Relaxed structures: R-3m SrZrN2(10-14) on P42/mnm TiO2(100)

3 cells of SrZrN2(10-14) on 5 of TiO2(100), with [3-2-1-1] along [012]; the film is strained by −0.7% and −4.5% in the plane and +1.5% along its normal. The learned potential PET-MAD placed the film on the substrate, for up to three pairs of terminations. DFT then relaxed up to 6 Å on each side of the interface, with the rest of the substrate held and the rest of the film rigid, and the same atoms of each slab alone.

The interface (60 N, 80 O, 30 Sr, 40 Ti and 30 Zr atoms), relaxed in r2SCAN+rVV10:
240
Lattice="-5.9148 4.5875 0 -2.9574 -9.175 0 0 0 57.6" pbc="T T F"
O -2.959 -7.46 7.24
O -5.917 -2.873 7.24
O -2.959 -2.873 7.24
O -5.917 1.715 7.24
O -2.959 1.715 7.24
Ti -4.44 -6.964 8.215
Ti -7.397 -2.377 8.215
Ti -4.44 -2.376 8.215
Ti -1.482 -2.377 8.215
Ti -4.44 2.211 8.215
O -5.912 -5.762 8.996
O -2.955 -5.762 8.996
O -5.912 -1.175 8.996
O -2.955 -1.175 8.996
O -5.912 3.413 8.996
O -7.393 -3.583 9.583
O -4.435 -3.583 9.583
O -1.478 -3.583 9.583
O -4.435 1.005 9.583
O -1.478 1.005 9.583
Ti -5.925 -4.62 10.456
Ti -2.967 -4.62 10.456
Ti -5.925 -0.033 10.456
Ti -2.967 -0.033 10.456
Ti -5.925 4.555 10.456
O -7.394 -5.435 11.351
O -4.437 -5.435 11.351
O -7.394 -0.848 11.351
O -4.437 -0.848 11.351
O -1.479 -0.848 11.351
O -2.957 -7.725 11.865
O -5.914 -3.138 11.865
O -2.957 -3.138 11.865
O -5.914 1.45 11.865
O -2.957 1.45 11.865
Ti -4.436 -6.881 12.77
Ti -7.394 -2.294 12.77
Ti -4.436 -2.294 12.77
Ti -1.479 -2.294 12.77
Ti -4.436 2.294 12.77
O -5.915 -5.983 13.668
O -2.957 -5.983 13.668
O -5.915 -1.396 13.668
O -2.957 -1.396 13.668
O -5.915 3.192 13.668
O -7.393 -3.69 14.165
O -4.436 -3.689 14.165
O -1.479 -3.689 14.165
O -4.436 0.898 14.165
O -1.479 0.898 14.165
Ti -5.915 -4.588 15.063
Ti -2.957 -4.588 15.063
Ti -5.915 0 15.063
Ti -2.957 0 15.063
Ti 0 0 15.063
O -7.393 -5.485 15.961
O -4.436 -5.485 15.961
O -7.393 -0.898 15.961
O -4.436 -0.898 15.961
O -1.479 -0.898 15.961
O -2.957 -7.779 16.459
O -5.915 -3.192 16.459
O -2.957 -3.192 16.459
O -5.915 1.396 16.459
O -2.957 1.396 16.459
Ti -4.436 -6.881 17.357
Ti -7.394 -2.294 17.357
Ti -4.436 -2.294 17.357
Ti -1.479 -2.294 17.357
Ti -4.436 2.294 17.357
O -5.915 -5.983 18.255
O -2.957 -5.983 18.255
O -5.915 -1.396 18.255
O -2.957 -1.396 18.255
O -5.915 3.192 18.255
O -7.393 -3.69 18.753
O -4.436 -3.689 18.753
O -1.479 -3.689 18.753
O -4.436 0.898 18.753
O -1.479 0.898 18.753
Ti -5.915 -4.588 19.651
Ti -2.957 -4.588 19.651
Ti -5.915 0 19.651
Ti -2.957 0 19.651
Ti 0 0 19.651
O -4.435 -5.462 20.598
O -7.39 -5.45 20.555
O -7.397 -0.882 20.582
O -4.442 -0.872 20.573
O -1.481 -0.864 20.57
O -5.925 1.455 21.04
O -2.973 -7.79 21.131
O -5.934 -3.191 21.096
O -2.955 -3.179 21.081
O -2.919 1.429 21.081
Ti -4.448 -2.323 21.919
Ti -1.462 -2.282 21.891
Ti -4.422 2.323 21.927
Ti -4.441 -6.875 21.967
Ti -7.412 -2.343 21.992
O -2.983 -1.312 22.817
O -5.918 -5.877 22.923
O -2.948 -5.884 22.887
O -5.91 -1.324 22.877
O -5.899 3.307 22.897
O -4.444 1.032 23.251
O -1.463 -3.462 23.408
O -7.404 -3.527 23.513
O -4.444 -3.482 23.454
O -1.489 1.089 23.575
Ti -2.949 -0.077 24.118
Ti -5.926 0.019 24.08
Ti -2.948 -4.589 24.154
Ti -5.921 -4.63 24.252
Ti -5.952 4.438 24.327
O -4.365 -5.144 25.246
O -1.581 -0.806 25.156
O -7.375 -0.517 25.221
O -7.361 -5.208 25.345
O -4.47 -0.172 25.288
Sr -2.996 -6.271 27.187
Sr -3.053 1.309 27.298
Sr -5.958 -0.258 27.398
N -6.58 -2.81 27.705
N -0.652 0.349 27.687
Zr -7.429 -4.8 27.859
Zr -1.539 -1.748 27.945
N -3.631 -1.269 27.856
N -2.34 -3.854 28.046
Zr -4.459 -3.289 27.996
N -5.315 2.225 28.028
N -5.29 -5.442 28.071
N -7.423 -4.869 30.052
N -4.47 -3.335 30.084
N -1.49 -1.783 30.06
Sr -3.819 -8.422 30.16
Zr -5.284 -5.49 30.222
Sr -6.803 -2.343 30.189
Zr -5.261 2.183 30.21
Zr -2.299 -3.965 30.253
Sr -3.821 -0.801 30.258
N -3.149 -5.972 30.514
N -6.123 0.123 30.489
N -3.161 1.655 30.494
N -5.283 -5.453 32.548
N -2.326 -3.924 32.548
N -5.283 2.193 32.548
Zr -3.153 -6.021 32.731
Sr -7.586 -4.49 32.732
Sr -4.629 -2.961 32.732
Sr -1.671 -1.431 32.732
Zr -6.111 0.096 32.731
Zr -3.153 1.625 32.731
N -3.971 -8.113 32.92
N -6.928 -1.996 32.92
N -3.971 -0.467 32.92
N -3.134 -6.075 35.022
N -6.091 0.041 35.022
N -3.134 1.57 35.022
Zr -3.961 -8.173 35.206
Sr -5.437 -5.112 35.206
Sr -2.479 -3.583 35.206
Zr -6.919 -2.056 35.206
Zr -3.961 -0.527 35.206
Sr -5.437 2.534 35.206
N -7.737 -4.148 35.395
N -4.779 -2.619 35.395
N -1.822 -1.089 35.395
N -3.942 -8.227 37.496
N -6.899 -2.11 37.496
N -3.942 -0.581 37.496
Sr -3.287 -5.735 37.68
Zr -7.727 -4.208 37.68
Zr -4.769 -2.679 37.68
Zr -1.812 -1.149 37.68
Sr -6.245 0.382 37.68
Sr -3.287 1.911 37.68
N -5.587 -4.77 37.869
N -2.63 -3.241 37.869
N -5.587 2.875 37.869
N -7.708 -4.262 39.971
N -4.75 -2.733 39.971
N -1.793 -1.204 39.971
Sr -4.095 -7.886 40.155
Zr -5.577 -4.83 40.154
Zr -2.62 -3.301 40.154
Sr -7.053 -1.77 40.155
Sr -4.095 -0.241 40.155
Zr -5.577 2.815 40.154
N -3.438 -5.393 40.343
N -6.395 0.724 40.343
N -3.438 2.253 40.343
N -5.558 -4.885 42.445
N -2.601 -3.356 42.445
N -5.558 2.761 42.445
Zr -3.428 -5.453 42.629
Sr -7.861 -3.921 42.629
Sr -4.903 -2.392 42.629
Sr -1.946 -0.863 42.629
Zr -6.385 0.664 42.629
Zr -3.428 2.193 42.629
N -4.246 -7.545 42.817
N -7.203 -1.428 42.817
N -4.246 0.101 42.817
N -3.409 -5.507 44.919
N -6.366 0.609 44.919
N -3.409 2.139 44.919
Zr -4.236 -7.605 45.103
Sr -5.711 -4.544 45.103
Sr -2.754 -3.015 45.103
Zr -7.193 -1.488 45.103
Zr -4.236 0.041 45.103
Sr -5.711 3.102 45.103
N -8.011 -3.58 45.292
N -5.054 -2.051 45.292
N -2.096 -0.521 45.292
N -4.223 -7.639 47.373
N -7.18 -1.523 47.373
N -4.223 0.007 47.373
Sr -3.558 -5.17 47.564
Zr -8.03 -3.549 47.585
Zr -5.073 -2.02 47.585
Zr -2.115 -0.491 47.585
Sr -6.515 0.947 47.564
Sr -3.558 2.476 47.564
N -5.873 -4.189 47.744
N -2.916 -2.66 47.744
N -5.873 3.457 47.744
Zr -5.845 -4.27 49.826
N -7.982 -3.648 49.807
Zr -2.887 -2.741 49.826
N -5.024 -2.119 49.807
N -2.067 -0.59 49.807
Zr -5.845 3.376 49.826
N -6.667 -6.295 50.06
N -3.71 -4.766 50.06
N -6.667 1.35 50.06
Sr -4.353 -7.311 50.36
Sr -7.31 -1.195 50.36
Sr -4.353 0.335 50.36

The strained slab of R-3m SrZrN2(10-14) alone (60 N, 30 Sr and 30 Zr atoms), relaxed in r2SCAN+rVV10:
120
Lattice="-5.9148 4.5875 0 -2.9574 -9.175 0 0 0 36" pbc="T T F"
Sr -3.04 -6.307 6.556
Sr -5.998 -0.19 6.553
Sr -3.04 1.339 6.554
N -6.637 -2.741 6.845
N -3.68 -1.212 6.844
N -0.723 0.317 6.845
N -5.327 -5.391 7.101
Zr -7.465 -4.767 7.082
N -2.369 -3.863 7.102
Zr -4.508 -3.237 7.082
Zr -1.55 -1.708 7.082
N -5.326 2.254 7.101
N -7.434 -4.841 9.162
N -4.477 -3.312 9.162
N -1.52 -1.782 9.163
Sr -3.84 -8.441 9.339
Zr -5.284 -5.483 9.324
Zr -2.327 -3.954 9.324
Sr -6.797 -2.324 9.339
Sr -3.84 -0.795 9.339
Zr -5.284 2.162 9.324
N -3.172 -5.975 9.535
N -6.13 0.142 9.536
N -3.173 1.671 9.535
N -5.295 -5.451 11.63
N -2.337 -3.922 11.63
N -5.295 2.195 11.63
Zr -3.165 -6.019 11.813
Sr -7.598 -4.488 11.814
Sr -4.64 -2.958 11.814
Sr -1.683 -1.429 11.814
Zr -6.122 0.097 11.813
Zr -3.165 1.627 11.813
N -3.982 -8.111 12.002
N -6.94 -1.994 12.002
N -3.982 -0.465 12.002
N -3.146 -6.073 14.104
N -6.103 0.043 14.104
N -3.146 1.572 14.104
Zr -3.973 -8.171 14.288
Sr -5.448 -5.11 14.288
Sr -2.491 -3.581 14.288
Zr -6.93 -2.054 14.288
Zr -3.973 -0.525 14.288
Sr -5.448 2.536 14.288
N -7.748 -4.146 14.476
N -4.79 -2.617 14.476
N -1.833 -1.087 14.476
N -3.954 -8.225 16.578
N -6.911 -2.108 16.578
N -3.954 -0.579 16.578
Sr -3.299 -5.733 16.762
Zr -7.738 -4.206 16.762
Zr -4.781 -2.677 16.762
Zr -1.823 -1.148 16.762
Sr -6.256 0.384 16.762
Sr -3.299 1.913 16.762
N -5.598 -4.768 16.951
N -2.641 -3.239 16.951
N -5.598 2.877 16.951
N -7.719 -4.26 19.053
N -4.761 -2.731 19.053
N -1.804 -1.202 19.053
Sr -4.107 -7.884 19.236
Zr -5.589 -4.828 19.236
Zr -2.631 -3.299 19.236
Sr -7.064 -1.768 19.236
Sr -4.107 -0.239 19.236
Zr -5.589 2.817 19.236
N -3.449 -5.391 19.425
N -6.407 0.726 19.425
N -3.449 2.255 19.425
N -5.57 -4.883 21.527
N -2.612 -3.353 21.527
N -5.57 2.763 21.527
Zr -3.439 -5.451 21.71
Sr -7.872 -3.919 21.711
Sr -4.915 -2.39 21.711
Sr -1.957 -0.861 21.711
Zr -6.397 0.666 21.71
Zr -3.439 2.195 21.71
N -4.257 -7.543 21.899
N -7.215 -1.426 21.899
N -4.257 0.103 21.899
N -3.42 -5.505 24.001
N -6.378 0.612 24.001
N -3.42 2.141 24.001
Zr -4.247 -7.603 24.185
Sr -5.723 -4.542 24.185
Sr -2.765 -3.013 24.185
Zr -7.205 -1.486 24.185
Zr -4.247 0.043 24.185
Sr -5.723 3.104 24.185
N -8.023 -3.578 24.373
N -5.065 -2.048 24.373
N -2.108 -0.519 24.373
N -4.234 -7.637 26.455
N -7.191 -1.521 26.455
N -4.234 0.009 26.455
Sr -3.569 -5.168 26.645
Sr -6.526 0.949 26.645
Sr -3.569 2.478 26.645
Zr -8.042 -3.547 26.667
Zr -5.084 -2.018 26.667
Zr -2.127 -0.489 26.667
N -5.885 -4.187 26.826
N -2.927 -2.658 26.826
N -5.885 3.459 26.826
Zr -5.856 -4.268 28.908
N -7.993 -3.646 28.889
Zr -2.898 -2.739 28.908
N -5.036 -2.117 28.889
N -2.079 -0.588 28.889
Zr -5.856 3.378 28.908
N -3.721 -4.764 29.142
N -6.678 1.352 29.142
N -3.721 2.882 29.142
Sr -4.364 -7.309 29.442
Sr -7.322 -1.193 29.442
Sr -4.364 0.337 29.442
